Relaxed structures from a DFT study of gaseous IrCp(NH3); name: ammine(cyclopentadienyl)iridium

They can include metastable forms and fragments. An ion may have rearranged or come apart. Learned potentials proposed many of the starting structures.

The neutral form of IrCp(NH3) (5 C, 8 H, 1 Ir and 1 N atoms, triplet), relaxed in ωB97X-D3(BJ):
15
pbc="F F F"
Ir -0.521 -0.557 -0.282
C 0.45 0.668 1.381
C 0.995 1.131 0.143
C 1.635 0.035 -0.509
C 1.477 -1.128 0.323
C 0.744 -0.73 1.495
H -0.074 1.274 2.119
H 0.939 2.152 -0.237
H 2.173 0.077 -1.455
H 1.907 -2.112 0.14
H 0.502 -1.368 2.344
N -2.328 0.062 -1.241
H -3.133 -0.427 -0.862
H -2.285 -0.136 -2.236
H -2.481 1.058 -1.124

The cation of IrCp(NH3) (5 C, 8 H, 1 Ir and 1 N atoms, charge +1, doublet), relaxed in ωB97X-D3(BJ):
15
pbc="F F F"
Ir -0.662 -0.428 0.084
C 0.581 0.593 1.633
C 0.762 1.195 0.368
C 1.244 0.155 -0.545
C 1.435 -1.056 0.208
C 0.928 -0.803 1.516
H 0.191 1.078 2.528
H 0.586 2.24 0.113
H 1.521 0.307 -1.589
H 1.826 -2 -0.169
H 0.864 -1.535 2.322
N -2.124 0.001 -1.412
H -3.06 0.144 -1.032
H -2.201 -0.742 -2.106
H -1.891 0.851 -1.92

The anion of IrCp(NH3) (5 C, 8 H, 1 Ir and 1 N atoms, charge -1, doublet), relaxed in ωB97X-D3(BJ):
15
pbc="F F F"
Ir -0.595 -0.495 -0.756
C 1.082 -1.084 0.502
C 0.724 -0.343 1.687
C 0.959 1.026 1.436
C 1.444 1.181 0.119
C 1.533 -0.128 -0.482
H 1.252 -2.164 0.471
H 0.346 -0.776 2.617
H 0.723 1.845 2.123
H 1.715 2.122 -0.365
H 2.104 -0.361 -1.386
N -2.587 -0.233 -1.411
H -3.093 -1.103 -1.279
H -2.577 0.002 -2.398
H -3.029 0.512 -0.879
